Relaxed point defects in N7Ti6In2 (P63/mmc)

Each is one defect in a periodic cell, named by the atoms that it adds and removes. Nearby atoms may have rearranged, and its site needn't be the most stable one. Unless it was free, the lattice is the bulk crystal's, which may come from another functional.

One In vacancy (In35N126Ti108), relaxed in r2SCAN:
269
Lattice="-9.0673 0 0 4.5336 -7.8525 0 0 0 43.5184" pbc="T T T"
Ti -4.541 -6.103 1.216
Ti -1.519 -6.103 1.216
Ti 1.503 -6.102 1.213
Ti -6.053 -3.485 1.216
Ti -3.03 -3.485 1.216
Ti -0.007 -3.485 1.216
Ti -7.564 -0.868 1.217
Ti -4.542 -0.869 1.213
Ti -1.518 -0.868 1.213
N -3.03 -6.976 2.414
N -0.009 -6.975 2.414
N 3.016 -6.975 2.414
N -4.541 -4.358 2.414
N -1.519 -4.358 2.414
N 1.504 -4.359 2.414
N -6.052 -1.74 2.414
N -3.03 -1.742 2.414
N -0.008 -1.74 2.414
Ti -1.522 -7.851 3.607
Ti 1.503 -7.848 3.604
Ti -3.03 -5.231 3.605
Ti -0.006 -5.226 3.607
Ti 3.014 -5.227 3.607
Ti -4.546 -2.614 3.607
Ti -1.515 -2.614 3.607
Ti 1.503 -2.614 3.599
Ti -0.004 0.001 3.607
N -4.544 -6.105 4.822
N -1.516 -6.105 4.822
N 1.504 -6.102 4.825
N -6.055 -3.484 4.822
N -3.03 -3.483 4.822
N -0.005 -3.484 4.822
N -7.564 -0.872 4.821
N -4.543 -0.869 4.826
N -1.517 -0.869 4.825
Ti -0.005 -6.976 6.153
Ti 3.014 -6.975 6.153
Ti -3.029 -6.946 6.191
Ti -4.516 -4.371 6.189
Ti -1.543 -4.371 6.189
Ti 1.504 -4.36 6.163
Ti -6.048 -1.737 6.163
Ti -3.029 -1.738 6.153
Ti -0.01 -1.738 6.164
N -3.03 -5.23 7.044
N -1.512 -7.848 7.085
N 1.504 -7.848 7.092
N 4.521 -7.848 7.085
N -0.005 -5.236 7.085
N 3.013 -5.235 7.085
N -4.538 -2.608 7.085
N -1.522 -2.608 7.085
N 1.504 -2.613 7.095
In -4.505 -7.782 9.324
In -1.551 -7.779 9.323
In 1.506 -7.85 9.33
In -5.972 -5.237 9.323
In -0.079 -5.237 9.324
In -4.498 -2.677 9.323
In -1.56 -2.681 9.324
In 1.506 -2.614 9.338
In -4.525 -7.845 12.445
In -1.499 -7.846 12.446
In 1.522 -7.848 12.418
In -6.033 -5.233 12.445
In -3.012 -5.231 12.442
In 0.01 -5.233 12.446
In -7.545 -2.613 12.423
In -4.52 -2.613 12.445
In -1.503 -2.612 12.445
N -4.518 -7.848 14.686
N -1.5 -7.848 14.686
N 1.525 -7.847 14.678
N -6.031 -5.228 14.686
N -3.009 -5.23 14.696
N 0.013 -5.228 14.686
N -7.543 -2.612 14.673
N -4.522 -2.613 14.686
N -1.496 -2.613 14.686
Ti -3.009 -6.974 15.627
Ti 0.014 -6.975 15.617
Ti 3.035 -6.975 15.617
Ti -4.519 -4.358 15.627
Ti -1.499 -4.358 15.627
Ti 1.525 -4.356 15.622
Ti -6.033 -1.741 15.622
Ti -3.009 -1.739 15.617
Ti 0.015 -1.741 15.621
N -4.521 -6.103 16.948
N -1.496 -6.103 16.948
N 1.525 -6.103 16.945
N -6.032 -3.484 16.947
N -3.009 -3.483 16.948
N 0.014 -3.484 16.947
N -7.542 -0.868 16.947
N -4.519 -0.867 16.945
N -1.498 -0.867 16.945
Ti -4.52 -7.847 18.168
Ti -1.497 -7.847 18.168
Ti 1.525 -7.847 18.164
Ti -6.031 -5.229 18.168
Ti -3.009 -5.229 18.171
Ti 0.014 -5.229 18.168
Ti -7.542 -2.612 18.167
Ti -4.52 -2.611 18.168
Ti -1.497 -2.611 18.168
N -3.008 -6.975 19.363
N 0.014 -6.974 19.361
N 3.036 -6.974 19.361
N -4.52 -4.356 19.363
N -1.497 -4.357 19.363
N 1.525 -4.357 19.362
N -6.031 -1.739 19.362
N -3.008 -1.739 19.361
N 0.014 -1.739 19.362
Ti -4.519 -6.101 20.561
Ti -1.497 -6.101 20.562
Ti 1.525 -6.102 20.561
Ti -6.031 -3.484 20.561
Ti -3.008 -3.484 20.561
Ti 0.014 -3.484 20.561
Ti -7.542 -0.866 20.561
Ti -4.519 -0.866 20.561
Ti -1.497 -0.866 20.561
N -4.52 -7.846 21.785
N -1.497 -7.846 21.785
N 1.525 -7.847 21.785
N -6.031 -5.229 21.785
N -3.008 -5.229 21.785
N 0.014 -5.229 21.785
N -7.542 -2.612 21.785
N -4.52 -2.612 21.785
N -1.497 -2.612 21.785
Ti -3.008 -6.974 23.009
Ti 0.014 -6.974 23.009
Ti 3.037 -6.974 23.009
Ti -4.519 -4.357 23.009
Ti -1.497 -4.357 23.009
Ti 1.525 -4.357 23.009
Ti -6.031 -1.739 23.009
Ti -3.008 -1.739 23.009
Ti 0.014 -1.739 23.009
N -4.52 -6.102 24.208
N -1.497 -6.102 24.208
N 1.525 -6.101 24.208
N -6.031 -3.484 24.209
N -3.008 -3.484 24.208
N 0.014 -3.484 24.208
N -7.542 -0.867 24.209
N -4.52 -0.867 24.208
N -1.497 -0.867 24.208
Ti -4.52 -7.846 25.403
Ti -1.497 -7.846 25.403
Ti 1.525 -7.846 25.403
Ti -6.031 -5.229 25.403
Ti -3.008 -5.229 25.403
Ti 0.014 -5.229 25.403
Ti -7.542 -2.612 25.403
Ti -4.52 -2.612 25.403
Ti -1.497 -2.612 25.403
N -3.009 -6.974 26.625
N 0.014 -6.974 26.625
N 3.036 -6.974 26.625
N -4.52 -4.357 26.625
N -1.497 -4.357 26.625
N 1.525 -4.357 26.625
N -6.031 -1.739 26.625
N -3.009 -1.739 26.625
N 0.014 -1.739 26.625
Ti -4.52 -6.102 27.945
Ti -1.498 -6.102 27.945
Ti 1.525 -6.102 27.945
Ti -6.031 -3.484 27.945
Ti -3.009 -3.484 27.945
Ti 0.014 -3.484 27.945
Ti -7.543 -0.867 27.945
Ti -4.52 -0.867 27.945
Ti -1.498 -0.867 27.945
N -4.52 -7.847 28.89
N -1.498 -7.847 28.89
N 1.525 -7.847 28.89
N -6.031 -5.229 28.89
N -3.009 -5.229 28.89
N 0.013 -5.229 28.89
N -7.543 -2.612 28.889
N -4.52 -2.612 28.89
N -1.498 -2.612 28.89
In -4.524 -7.847 31.116
In -1.501 -7.847 31.116
In 1.521 -7.847 31.116
In -6.035 -5.23 31.116
In -3.012 -5.229 31.115
In 0.01 -5.23 31.116
In -7.546 -2.612 31.116
In -4.523 -2.612 31.116
In -1.501 -2.612 31.116
In -1.513 -7.847 34.177
In 1.509 -7.847 34.177
In 4.531 -7.847 34.177
In -3.025 -5.23 34.177
In -0.002 -5.23 34.177
In 3.02 -5.23 34.177
In -4.536 -2.612 34.177
In -1.514 -2.612 34.177
In 1.509 -2.612 34.177
N -1.517 -7.847 36.404
N 1.505 -7.847 36.405
N 4.527 -7.847 36.404
N -3.029 -5.23 36.404
N -0.006 -5.23 36.404
N 3.016 -5.23 36.404
N -4.54 -2.612 36.404
N -1.518 -2.612 36.404
N 1.505 -2.612 36.405
Ti -4.54 -6.102 37.349
Ti -1.518 -6.102 37.349
Ti 1.504 -6.102 37.348
Ti -6.051 -3.485 37.348
Ti -3.029 -3.485 37.349
Ti -0.007 -3.485 37.348
Ti -7.563 -0.867 37.348
Ti -4.541 -0.867 37.348
Ti -1.518 -0.867 37.348
N -3.029 -6.975 38.668
N -0.007 -6.974 38.668
N 3.016 -6.974 38.668
N -4.541 -4.357 38.668
N -1.518 -4.357 38.668
N 1.504 -4.357 38.669
N -6.052 -1.74 38.669
N -3.029 -1.74 38.668
N -0.007 -1.74 38.669
Ti -1.518 -7.847 39.891
Ti 1.504 -7.847 39.893
Ti 4.526 -7.847 39.891
Ti -3.03 -5.23 39.891
Ti -0.007 -5.23 39.891
Ti 3.016 -5.23 39.891
Ti -4.541 -2.612 39.891
Ti -1.519 -2.612 39.891
Ti 1.504 -2.612 39.892
N -4.541 -6.102 41.085
N -1.518 -6.102 41.085
N 1.504 -6.102 41.085
N -6.052 -3.485 41.085
N -3.03 -3.485 41.085
N -0.007 -3.485 41.085
N -7.563 -0.868 41.085
N -4.541 -0.868 41.085
N -1.518 -0.868 41.085
Ti -3.03 -6.975 42.283
Ti -0.007 -6.975 42.282
Ti 3.014 -6.975 42.282
Ti -4.541 -4.358 42.284
Ti -1.519 -4.358 42.284
Ti 1.504 -4.358 42.282
Ti -6.052 -1.74 42.282
Ti -3.03 -1.74 42.282
Ti -0.008 -1.74 42.282
N -1.519 -7.848 43.507
N 1.504 -7.848 43.508
N 4.526 -7.848 43.507
N -3.03 -5.23 43.508
N -0.008 -5.231 43.507
N 3.015 -5.231 43.507
N -4.541 -2.613 43.507
N -1.519 -2.613 43.507
N 1.504 -2.613 43.506
